Relaxed point defects in AgIn3TeSe4 (P1)

Each is one defect in a periodic cell, named by the atoms that it adds and removes. Nearby atoms may have rearranged, and its site needn't be the most stable one. Unless it was free, the lattice is the bulk crystal's, which may come from another functional.

One Ag vacancy (Ag6In21Se28Te7, net moment 1 μB), relaxed in r2SCAN+rVV10:
62
Lattice="-8.953 -0.0087 -6.6725 -0.0026 -13.3397 0.0032 -11.8377 -19.9486 6.582" pbc="T T T"
In -8.657 -3.879 -5.415
Se -10.164 -12.646 -4.968
Se -7.196 -5.951 -4.94
In -11.794 -14.433 -4.082
In -8.851 -7.73 -4.079
In -5.762 -1.065 -4.016
Se -13.188 -9.863 -3.486
Se -10.263 -16.516 -3.383
Se -7.328 -9.808 -3.395
Ag -14.768 -11.976 -2.798
Ag -8.841 -11.987 -2.795
Ag -5.848 -5.331 -2.768
Ag -11.869 -18.628 -2.722
Se -15.994 -20.44 -1.969
Se -10.106 -20.451 -1.921
Se -13.033 -13.79 -1.928
Se -7.141 -13.819 -1.911
Se -4.129 -7.151 -1.886
In -17.544 -22.411 -1.43
In -11.64 -22.447 -1.425
In -8.677 -15.796 -1.377
In -14.604 -15.744 -1.383
In -5.699 -9.126 -1.422
In -2.651 -2.385 -1.367
Te -4.438 -11.543 -0.884
Te -16.421 -24.798 -0.67
Te -19.32 -18.127 -0.657
Te -10.492 -11.48 -0.655
Te -7.512 -18.168 -0.628
Te -13.524 -18.144 -0.581
Te -1.538 -4.776 -0.599
Se -13.312 -21.716 0.518
Se -19.176 -21.619 0.529
Se -7.334 -8.39 0.535
Se -1.405 -8.386 0.53
Se -16.257 -28.322 0.564
Se -10.355 -15.047 0.555
Se -4.397 -15.044 0.556
In -2.692 -10.61 1.11
In -17.519 -30.542 1.212
In -14.581 -23.918 1.195
In -5.665 -17.253 1.203
In -8.675 -10.557 1.202
In -11.668 -17.233 1.273
Se -13.069 -25.95 1.695
Se -10.134 -19.273 1.665
Se -4.154 -19.278 1.729
Se -7.103 -12.56 1.658
Se -16 -18.983 2.3
In -8.718 -14.404 2.521
In -14.639 -27.784 2.597
In -5.768 -21.097 2.571
In -11.781 -21.032 2.586
Se -16.117 -23.128 3.236
Se -13.205 -29.898 3.337
Se -10.206 -23.115 3.252
Se -7.205 -16.476 3.251
Ag -8.79 -18.624 3.82
Ag -11.729 -25.299 3.859
Se -13.12 -20.291 4.613
Se -9.963 -27.098 4.682
In -11.519 -29.079 5.203
